Relaxed structures from a DFT study of As on Ga's site at the I2 stacking fault on (0001) in GaN (P63mc)

They can include metastable forms and reference structures, such as a clean host or a free molecule. Learned potentials proposed many of the starting structures, and made any amorphous part.

A guest at one site (AsGa119N120), relaxed in r2SCAN:
240
Lattice="9.551 -5.5143 0 0 11.0286 0 -1.5918 -0.9191 25.9299" pbc="T T T"
N 4.775 -2.755 1.945
N 7.959 -2.757 1.946
N 0 0.001 1.945
N 3.183 0.001 1.944
N 6.366 0.001 1.943
N 1.592 2.758 1.944
N 4.775 2.758 1.942
N 7.958 2.758 1.945
N 0 5.515 1.945
N 3.183 5.515 1.943
N 6.366 5.515 1.945
N 1.591 8.273 1.946
Ga 6.366 -3.675 2.576
Ga 1.592 -0.918 2.576
Ga 4.775 -0.918 2.576
Ga 7.958 -0.917 2.575
Ga 0 1.839 2.576
Ga 3.184 1.839 2.575
Ga 6.366 1.839 2.576
Ga 1.592 4.597 2.576
Ga 4.774 4.596 2.576
Ga 7.958 4.596 2.576
Ga -0.001 7.353 2.576
Ga 3.183 7.353 2.575
N 6.366 -3.676 4.53
N 1.591 -0.919 4.531
N 4.777 -0.919 4.531
N 7.958 -0.917 4.529
N -0.002 1.84 4.531
N 3.185 1.84 4.53
N 6.367 1.839 4.529
N 1.591 4.598 4.531
N 4.775 4.597 4.53
N 7.957 4.595 4.531
N -0.001 7.353 4.53
N 3.184 7.353 4.529
Ga 4.775 -2.758 5.163
Ga 7.955 -2.754 5.161
Ga -0.002 0 5.158
Ga 3.185 0 5.158
Ga 6.368 0.002 5.164
Ga 1.591 2.76 5.158
Ga 4.778 2.76 5.161
Ga 7.959 2.757 5.163
Ga -0.002 5.516 5.163
Ga 3.185 5.516 5.164
Ga 6.365 5.516 5.163
Ga 1.591 8.268 5.161
N 4.774 -2.759 7.118
N 7.952 -2.752 7.114
N -0.004 -0.001 7.113
N 3.186 -0.001 7.113
N 6.369 0.003 7.118
N 1.591 2.762 7.113
N 4.782 2.762 7.115
N 7.959 2.755 7.118
N -0.003 5.516 7.118
N 3.186 5.516 7.118
N 6.364 5.517 7.118
N 1.591 8.265 7.114
Ga 1.591 -0.925 7.73
Ga 4.781 -0.922 7.745
Ga -0.007 1.843 7.73
Ga 3.189 1.843 7.73
Ga 1.591 4.604 7.745
Ga 7.952 4.593 7.745
Ga 6.365 -3.675 7.757
Ga 7.958 -0.917 7.757
Ga 6.368 1.839 7.757
Ga 4.776 4.598 7.757
Ga -0.001 7.352 7.757
Ga 3.184 7.352 7.757
N 6.365 -3.675 9.714
N 1.591 -0.927 9.682
N 4.782 -0.922 9.699
N 7.958 -0.917 9.714
N -0.009 1.844 9.682
N 3.191 1.844 9.683
N 6.368 1.839 9.714
N 1.591 4.605 9.7
N 4.776 4.598 9.714
N 7.951 4.592 9.699
N -0.001 7.352 9.714
N 3.184 7.352 9.714
Ga 7.956 -2.755 10.345
Ga -0.001 0.001 10.276
Ga 3.184 0.001 10.276
Ga 1.591 2.759 10.276
Ga 4.778 2.76 10.346
Ga 1.591 8.269 10.345
Ga 4.773 -2.756 10.351
Ga 6.366 0.002 10.351
Ga 7.96 2.759 10.351
Ga -0.001 5.514 10.351
Ga 3.183 5.514 10.351
Ga 6.368 5.516 10.351
N 0.038 0.023 12.23
N 3.144 0.023 12.23
N 1.591 2.713 12.23
N 7.957 -2.755 12.302
N 4.765 -2.746 12.308
N 6.353 0.004 12.308
N 4.777 2.759 12.302
N 7.969 2.769 12.308
N 0.004 5.501 12.308
N 3.179 5.501 12.308
N 6.381 5.519 12.308
N 1.591 8.27 12.302
Ga 7.96 -4.58 12.964
Ga 3.17 -1.843 12.964
Ga 6.361 -1.834 12.964
As 1.591 0.92 12.98
Ga 4.773 0.935 12.964
Ga 7.959 0.92 12.958
Ga -0.013 3.669 12.964
Ga 3.195 3.669 12.964
Ga 6.372 3.68 12.964
Ga 1.591 6.428 12.964
Ga 4.775 6.434 12.958
Ga 0.013 9.185 12.964
N 7.969 -4.592 14.906
N 3.176 -1.829 14.905
N 6.364 -1.836 14.911
N 4.764 0.922 14.906
N 7.959 0.92 14.902
N 0.003 3.667 14.906
N 3.179 3.667 14.906
N 6.369 3.679 14.911
N 1.591 6.431 14.911
N 4.775 6.434 14.902
N 0.006 9.2 14.906
Ga 6.366 -3.677 15.564
Ga 4.768 -0.914 15.573
Ga 7.96 -0.917 15.564
Ga 6.367 1.838 15.564
Ga 1.591 4.588 15.573
Ga 4.774 4.597 15.564
Ga 7.965 4.6 15.573
Ga -0.002 7.354 15.564
Ga 3.184 7.354 15.564
Ga 1.591 -0.952 15.661
N 1.591 0.92 15.702
Ga -0.03 1.856 15.661
Ga 3.212 1.856 15.661
N 6.351 -3.673 17.509
N 4.772 -0.916 17.52
N 7.949 -0.905 17.509
N 6.382 1.841 17.509
N 1.591 4.593 17.52
N 4.784 4.609 17.509
N 7.961 4.598 17.52
N -0.007 7.339 17.509
N 3.189 7.339 17.509
N 1.591 -1.032 17.608
N -0.1 1.896 17.608
N 3.282 1.896 17.608
Ga 1.591 0.92 17.949
Ga 7.928 -4.594 18.195
Ga 3.198 -1.863 18.195
Ga 6.368 -1.838 18.156
Ga 4.805 0.92 18.195
Ga 7.959 0.92 18.16
Ga -0.016 3.703 18.195
Ga 3.198 3.703 18.195
Ga 6.366 3.677 18.156
Ga 1.591 6.435 18.156
Ga 4.775 6.434 18.16
Ga -0.016 9.165 18.195
N 1.591 0.92 20.038
N 7.943 -4.603 20.136
N 3.199 -1.846 20.136
N 6.372 -1.84 20.108
N 4.79 0.911 20.136
N 7.959 0.92 20.111
N 0 3.695 20.136
N 3.183 3.695 20.136
N 6.362 3.674 20.108
N 1.591 6.44 20.108
N 4.775 6.434 20.111
N -0.016 9.183 20.136
Ga 1.591 -0.897 20.712
Ga 0.018 1.829 20.712
Ga 3.165 1.829 20.712
Ga 6.363 -3.674 20.759
Ga 4.783 -0.923 20.763
Ga 7.955 -0.916 20.759
Ga 6.37 1.841 20.759
Ga 1.591 4.606 20.763
Ga 4.778 4.599 20.759
Ga 7.95 4.592 20.763
Ga -0.001 7.35 20.759
Ga 3.183 7.35 20.759
N 6.364 -3.673 22.709
N 1.591 -0.916 22.683
N 4.778 -0.92 22.711
N 7.955 -0.917 22.708
N 0.001 1.838 22.683
N 3.181 1.838 22.683
N 6.37 1.842 22.708
N 1.591 4.6 22.711
N 4.779 4.598 22.708
N 7.956 4.595 22.711
N 0 7.349 22.709
N 3.182 7.349 22.708
Ga 7.963 -4.591 23.328
Ga 3.178 -1.835 23.328
Ga 6.366 -1.837 23.345
Ga 1.591 0.92 23.321
Ga 4.77 0.923 23.328
Ga 7.959 0.92 23.343
Ga -0.001 3.671 23.328
Ga 3.184 3.672 23.328
Ga 6.367 3.678 23.345
Ga 1.591 6.434 23.345
Ga 4.775 6.434 23.343
Ga 0.005 9.194 23.328
N 7.96 -4.593 25.285
N 3.182 -1.837 25.285
N 6.367 -1.837 25.295
N 1.591 0.92 25.281
N 4.774 0.921 25.285
N 7.959 0.92 25.294
N -0.001 3.676 25.285
N 3.184 3.676 25.285
N 6.367 3.677 25.295
N 1.591 6.435 25.295
N 4.775 6.434 25.294
N 0.001 9.192 25.285
Ga 3.183 -3.673 25.922
Ga 6.368 -3.676 25.922
Ga -1.591 -0.917 25.919
Ga 1.591 -0.916 25.918
Ga 4.773 -0.917 25.918
Ga 0.001 1.838 25.918
Ga 3.182 1.838 25.917
Ga 6.365 1.838 25.922
Ga -1.591 4.595 25.922
Ga 1.591 4.594 25.918
Ga 4.773 4.595 25.922
Ga -0.001 7.355 25.922

A guest at one site (AsGa119N120), relaxed in r2SCAN:
240
Lattice="9.551 -5.5143 0 0 11.0286 0 -1.5918 -0.9191 25.9299" pbc="T T T"
N 4.774 -2.757 1.942
N 7.959 -2.756 1.944
N 0 0 1.945
N 3.185 0 1.943
N 6.367 0 1.943
N 1.592 2.758 1.943
N 4.777 2.758 1.941
N 7.958 2.756 1.944
N 0 5.513 1.942
N 3.184 5.514 1.943
N 6.366 5.514 1.944
N 1.593 8.27 1.944
Ga 6.365 -3.675 2.576
Ga 1.594 -0.92 2.577
Ga 4.777 -0.92 2.58
Ga 7.959 -0.917 2.58
Ga 0 1.84 2.577
Ga 3.186 1.839 2.576
Ga 6.365 1.837 2.58
Ga 1.592 4.597 2.58
Ga 4.774 4.594 2.58
Ga 7.958 4.594 2.577
Ga 0 7.35 2.576
Ga 3.185 7.351 2.58
N 6.363 -3.674 4.526
N 1.596 -0.921 4.53
N 4.779 -0.921 4.531
N 7.959 -0.915 4.531
N 0 1.842 4.53
N 3.188 1.84 4.526
N 6.364 1.835 4.531
N 1.592 4.599 4.531
N 4.772 4.593 4.531
N 7.955 4.593 4.53
N 0 7.347 4.526
N 3.187 7.35 4.531
Ga 4.774 -2.756 5.173
Ga 7.952 -2.753 5.159
Ga 0 0 5.15
Ga 3.191 0.004 5.159
Ga 6.367 0 5.175
Ga 7.959 2.749 5.158
Ga 1.599 2.761 5.159
Ga 4.777 2.758 5.173
Ga 0 5.512 5.173
Ga 3.184 5.514 5.175
Ga 6.36 5.518 5.158
Ga 1.592 8.263 5.159
N 4.771 -2.755 7.128
N 7.947 -2.752 7.108
N 0 0 7.102
N 3.194 0.008 7.108
N 6.367 0 7.129
N 7.961 2.743 7.107
N 1.604 2.762 7.108
N 4.78 2.759 7.128
N 0 5.509 7.128
N 3.184 5.514 7.129
N 6.356 5.522 7.107
N 1.59 8.258 7.108
Ga 1.605 -0.927 7.701
Ga 0 1.853 7.701
Ga 7.946 4.587 7.7
Ga 6.364 -3.675 7.761
Ga 4.775 -0.918 7.769
Ga 7.958 -0.921 7.769
Ga 3.187 1.84 7.761
Ga 6.369 1.838 7.769
Ga 1.593 4.594 7.769
Ga 4.776 4.597 7.769
Ga 0 7.349 7.761
Ga 3.182 7.352 7.769
N 1.633 -0.942 9.641
N 0 1.886 9.641
N 7.915 4.57 9.639
N 6.366 -3.676 9.717
N 4.777 -0.918 9.724
N 7.957 -0.919 9.724
N 3.185 1.839 9.717
N 6.368 1.836 9.724
N 1.594 4.596 9.724
N 4.774 4.597 9.724
N 0 7.351 9.717
N 3.183 7.351 9.724
Ga 4.772 -2.755 10.367
Ga 7.946 -2.751 10.369
As -0.001 -0.001 10.377
Ga 3.196 0.009 10.369
Ga 6.367 0 10.371
Ga 7.96 2.742 10.369
Ga 1.605 2.763 10.369
Ga 4.779 2.759 10.367
Ga 0 5.51 10.367
Ga 3.183 5.514 10.371
Ga 6.355 5.523 10.369
Ga 1.59 8.257 10.369
N 4.772 -2.755 12.32
N 7.959 -2.766 12.322
N 3.177 0.005 12.322
N 6.368 0 12.323
N 1.593 2.748 12.322
N 4.779 2.759 12.32
N 7.967 2.761 12.322
N 0 5.51 12.32
N 3.184 5.514 12.323
N 6.375 5.519 12.322
N 1.584 8.275 12.322
N 0.001 0 12.728
Ga 7.948 -4.588 13.046
Ga 3.178 -1.835 12.969
Ga 6.366 -1.839 12.969
Ga 1.605 0.926 13.046
Ga 4.776 0.921 12.969
Ga 7.962 0.918 12.969
Ga 0 3.669 12.969
Ga 3.186 3.675 12.969
Ga 6.374 3.68 12.969
Ga 1.59 6.432 12.969
Ga 4.776 6.436 12.969
Ga 0 9.177 13.046
N 3.178 -1.835 14.922
N 6.359 -1.835 14.922
N 4.782 0.925 14.922
N 7.961 0.91 14.922
N 0 3.67 14.922
N 3.192 3.679 14.922
N 6.373 3.679 14.922
N 1.59 6.425 14.922
N 4.769 6.439 14.922
N 7.924 -4.575 14.998
N 1.628 0.94 14.998
N 0 9.149 14.998
Ga 6.344 -3.663 15.598
Ga 1.587 -0.916 15.584
Ga 4.771 -0.913 15.566
Ga 7.956 -0.927 15.566
Ga 0 1.832 15.584
Ga 6.376 1.839 15.566
Ga 3.207 1.852 15.598
Ga 1.595 4.587 15.566
Ga 4.781 4.602 15.566
Ga 7.964 4.598 15.584
Ga 0 7.325 15.598
Ga 3.176 7.353 15.566
N 6.355 -3.669 17.544
N 1.594 -0.92 17.536
N 4.774 -0.916 17.519
N 7.958 -0.922 17.519
N 0 1.84 17.536
N 3.197 1.845 17.544
N 6.371 1.838 17.519
N 1.594 4.592 17.519
N 4.778 4.598 17.519
N 7.958 4.594 17.536
N 0 7.338 17.544
N 3.18 7.352 17.519
Ga 7.955 -4.593 18.162
Ga 3.184 -1.838 18.162
Ga 6.364 -1.833 18.167
Ga 1.596 0.921 18.162
Ga 4.782 0.92 18.167
Ga 7.957 0.913 18.167
Ga 0 3.677 18.162
Ga 3.188 3.681 18.167
Ga 6.367 3.676 18.162
Ga 1.595 6.427 18.167
Ga 4.769 6.434 18.167
Ga 0 9.186 18.162
N 7.958 -4.595 20.115
N 3.186 -1.839 20.114
N 6.367 -1.836 20.116
N 1.593 0.92 20.115
N 4.778 0.918 20.116
N 7.957 0.917 20.116
N 0 3.678 20.114
N 3.184 3.679 20.116
N 6.366 3.675 20.114
N 1.594 6.432 20.116
N 4.773 6.432 20.116
N 0 9.189 20.115
Ga 6.367 -3.676 20.748
Ga 1.592 -0.919 20.747
Ga 0 1.838 20.747
Ga 3.185 1.839 20.748
Ga 7.959 4.595 20.748
Ga 0 7.351 20.748
Ga 4.775 -0.919 20.752
Ga 7.959 -0.919 20.753
Ga 6.368 1.838 20.753
Ga 1.592 4.595 20.752
Ga 4.776 4.595 20.753
Ga 3.184 7.352 20.753
N 6.367 -3.676 22.7
N 1.592 -0.919 22.699
N 4.775 -0.919 22.702
N 7.959 -0.919 22.702
N 0 1.838 22.699
N 3.184 1.838 22.7
N 6.368 1.838 22.703
N 1.592 4.595 22.702
N 4.776 4.595 22.703
N 7.959 4.595 22.7
N 0 7.352 22.7
N 3.184 7.352 22.702
Ga 7.959 -4.595 23.335
Ga 3.183 -1.838 23.337
Ga 6.367 -1.839 23.336
Ga 1.592 0.919 23.334
Ga 4.776 0.919 23.336
Ga 7.96 0.919 23.337
Ga 0 3.675 23.337
Ga 3.184 3.676 23.336
Ga 6.368 3.677 23.338
Ga 1.591 6.433 23.336
Ga 4.776 6.434 23.337
Ga 0 9.19 23.335
N 7.959 -4.595 25.287
N 3.184 -1.838 25.287
N 6.367 -1.838 25.287
N 1.592 0.919 25.286
N 4.776 0.919 25.287
N 7.959 0.919 25.288
N 0 3.676 25.287
N 3.184 3.676 25.287
N 6.368 3.676 25.288
N 1.592 6.433 25.287
N 4.776 6.433 25.288
N 0 9.19 25.287
Ga 3.183 -3.676 25.921
Ga 6.367 -3.676 25.923
Ga -1.591 -0.919 25.923
Ga 1.592 -0.919 25.922
Ga 4.775 -0.919 25.922
Ga 0 1.838 25.922
Ga 3.184 1.838 25.921
Ga 6.367 1.838 25.923
Ga -1.592 4.594 25.922
Ga 1.592 4.595 25.922
Ga 4.775 4.595 25.923
Ga 0 7.352 25.923

A guest at one site (AsGa119N120), relaxed in r2SCAN:
240
Lattice="9.551 -5.5143 0 0 11.0286 0 -1.5918 -0.9191 25.9299" pbc="T T T"
Ga 3.179 -0.002 -0.002
Ga 1.587 2.754 -0.002
N 4.763 -2.761 1.944
N 7.954 -2.762 1.945
N -0.009 -0.005 1.947
N 3.173 -0.005 1.949
N 6.357 -0.01 1.943
N 1.582 2.75 1.949
N 4.763 2.75 1.939
N 7.95 2.749 1.944
N -0.01 5.506 1.944
N 3.17 5.511 1.943
N 6.356 5.51 1.944
N 1.585 8.269 1.945
Ga 6.358 -3.677 2.579
Ga 1.581 -0.924 2.592
Ga 4.764 -0.925 2.589
Ga 7.949 -0.926 2.588
Ga -0.01 1.831 2.592
Ga 3.174 1.832 2.591
Ga 6.353 1.829 2.577
Ga 1.581 4.588 2.589
Ga 4.76 4.587 2.577
Ga 7.949 4.589 2.583
Ga -0.005 7.344 2.579
Ga 3.173 7.347 2.588
N 6.354 -3.671 4.525
N 1.573 -0.925 4.547
N 4.757 -0.927 4.54
N 7.945 -0.929 4.541
N -0.014 1.825 4.547
N 3.17 1.83 4.543
N 6.344 1.822 4.522
N 1.576 4.583 4.54
N 4.75 4.583 4.522
N 7.939 4.584 4.532
N -0.002 7.338 4.525
N 3.168 7.345 4.541
Ga 7.943 2.729 5.146
Ga 6.335 5.514 5.146
Ga 4.761 -2.765 5.179
Ga 7.946 -2.767 5.182
Ga -0.026 -0.015 5.188
Ga 3.168 -0.006 5.185
Ga 6.351 -0.01 5.18
Ga 1.579 2.747 5.184
Ga 4.765 2.751 5.18
Ga -0.014 5.505 5.179
Ga 3.167 5.505 5.18
Ga 1.577 8.265 5.182
N 4.756 -2.765 7.132
N 7.953 -2.774 7.143
N 3.163 -0.006 7.142
N 6.348 -0.02 7.129
N 1.577 2.742 7.142
N 7.944 2.698 7.07
N 4.766 2.751 7.132
N -0.016 5.501 7.132
N 3.157 5.507 7.129
N 6.309 5.53 7.07
N 1.574 8.274 7.144
N -0.046 -0.026 7.154
Ga 7.859 4.537 7.707
Ga 6.35 -3.694 7.761
Ga 1.566 -0.916 7.768
Ga 4.76 -0.932 7.774
Ga 7.942 -0.93 7.77
Ga -0.01 1.815 7.768
Ga 3.179 1.836 7.777
Ga 6.356 1.825 7.783
Ga 1.573 4.588 7.774
Ga 4.759 4.592 7.783
Ga -0.024 7.346 7.761
Ga 3.166 7.343 7.77
N 7.46 4.307 9.493
N 6.362 -3.698 9.72
N 4.761 -0.958 9.727
N 7.955 -0.953 9.726
N 6.312 1.727 9.731
N 3.19 1.841 9.73
N 1.551 4.603 9.727
N 4.652 4.602 9.731
N -0.022 7.358 9.72
N 3.152 7.366 9.726
N 1.618 -0.865 9.765
N 0.061 1.835 9.765
Ga 7.885 2.709 10.333
Ga 4.79 2.765 10.349
Ga 6.289 5.474 10.333
Ga 4.765 -2.782 10.363
Ga 7.947 -2.779 10.37
Ga 6.351 -0.06 10.374
As -0.031 -0.017 10.402
Ga 3.234 0.026 10.386
Ga 1.639 2.788 10.386
Ga -0.026 5.517 10.363
Ga 3.124 5.531 10.374
Ga 1.566 8.271 10.37
N 4.791 -2.754 12.32
N 7.979 -2.753 12.32
N 3.224 0.015 12.335
N 6.389 -0.005 12.331
N 1.625 2.785 12.335
N 4.799 2.77 12.317
N 7.978 2.773 12.306
N 0.011 5.526 12.32
N 3.19 5.536 12.33
N 6.39 5.522 12.306
N 1.605 8.286 12.32
N 0.099 0.057 12.379
Ga 7.97 -4.581 12.965
Ga 3.205 -1.829 12.963
Ga 6.382 -1.837 12.969
Ga 4.815 0.936 12.969
Ga 7.975 0.932 12.96
Ga 1.677 0.968 13.009
Ga 0.019 3.689 12.963
Ga 3.218 3.702 12.969
Ga 6.389 3.689 12.956
Ga 1.601 6.445 12.969
Ga 4.795 6.44 12.96
Ga 0.019 9.192 12.965
N 7.98 -4.587 14.914
N 3.201 -1.829 14.916
N 6.385 -1.832 14.92
N 1.627 0.939 14.948
N 4.799 0.931 14.923
N 7.977 0.931 14.915
N 0.017 3.686 14.916
N 3.206 3.69 14.923
N 6.387 3.687 14.914
N 1.606 6.445 14.92
N 4.795 6.442 14.915
N 0.017 9.204 14.914
Ga 6.384 -3.669 15.562
Ga 1.612 -0.908 15.563
Ga 4.793 -0.909 15.561
Ga 7.976 -0.908 15.559
Ga 0.02 1.85 15.563
Ga 3.216 1.857 15.58
Ga 6.388 1.851 15.563
Ga 1.61 4.605 15.561
Ga 4.797 4.607 15.563
Ga 7.975 4.604 15.561
Ga 0.015 7.363 15.562
Ga 3.201 7.361 15.559
N 6.382 -3.67 17.511
N 1.605 -0.912 17.513
N 4.789 -0.911 17.512
N 7.972 -0.911 17.51
N 0.013 1.846 17.513
N 3.202 1.849 17.525
N 6.382 1.847 17.514
N 1.605 4.603 17.512
N 4.791 4.604 17.514
N 7.973 4.603 17.511
N 0.013 7.361 17.511
N 3.197 7.36 17.51
Ga 7.972 -4.588 18.154
Ga 3.197 -1.831 18.152
Ga 6.381 -1.831 18.151
Ga 1.606 0.927 18.152
Ga 4.792 0.926 18.157
Ga 7.973 0.926 18.153
Ga 0.012 3.684 18.152
Ga 3.198 3.687 18.157
Ga 6.381 3.684 18.154
Ga 1.605 6.441 18.151
Ga 4.789 6.441 18.153
Ga 0.013 9.198 18.154
N 7.967 -4.591 20.103
N 3.192 -1.834 20.102
N 6.375 -1.834 20.102
N 1.6 0.923 20.103
N 4.785 0.923 20.106
N 7.967 0.923 20.103
N 0.008 3.681 20.102
N 3.192 3.682 20.106
N 6.375 3.681 20.104
N 1.6 6.438 20.102
N 4.783 6.438 20.103
N 0.008 9.195 20.103
Ga 6.375 -3.672 20.743
Ga 1.599 -0.915 20.743
Ga 4.783 -0.916 20.744
Ga 7.966 -0.915 20.743
Ga 0.007 1.842 20.743
Ga 3.191 1.842 20.744
Ga 6.376 1.842 20.745
Ga 1.598 4.6 20.744
Ga 4.783 4.6 20.745
Ga 7.967 4.599 20.745
Ga 0.007 7.357 20.743
Ga 3.191 7.357 20.743
N 6.37 -3.675 22.693
N 1.594 -0.918 22.693
N 4.777 -0.919 22.694
N 7.961 -0.918 22.693
N 0.002 1.839 22.693
N 3.185 1.839 22.694
N 6.37 1.839 22.695
N 1.593 4.596 22.694
N 4.778 4.597 22.695
N 7.961 4.596 22.694
N 0.002 7.354 22.693
N 3.186 7.353 22.693
Ga 7.961 -4.594 23.335
Ga 3.184 -1.837 23.334
Ga 6.369 -1.838 23.334
Ga 1.593 0.919 23.334
Ga 4.777 0.919 23.334
Ga 7.961 0.92 23.335
Ga 0.001 3.676 23.334
Ga 3.185 3.677 23.334
Ga 6.369 3.677 23.335
Ga 1.593 6.434 23.334
Ga 4.777 6.435 23.335
Ga 0.002 9.192 23.335
N 7.956 -4.598 25.285
N 3.178 -1.84 25.284
N 6.364 -1.841 25.283
N 1.586 0.916 25.284
N 4.772 0.916 25.284
N 7.956 0.916 25.285
N -0.004 3.672 25.284
N 3.179 3.674 25.284
N 6.364 3.674 25.285
N 1.588 6.431 25.283
N 4.772 6.432 25.285
N -0.004 9.189 25.285
Ga 6.365 -3.679 25.925
Ga 4.771 -0.924 25.924
Ga 7.955 -0.923 25.924
Ga 3.178 1.835 25.921
Ga 6.363 1.835 25.924
Ga 1.586 4.593 25.924
Ga 4.771 4.593 25.924
Ga 7.955 4.593 25.926
Ga -0.003 7.351 25.925
Ga 3.178 7.35 25.924
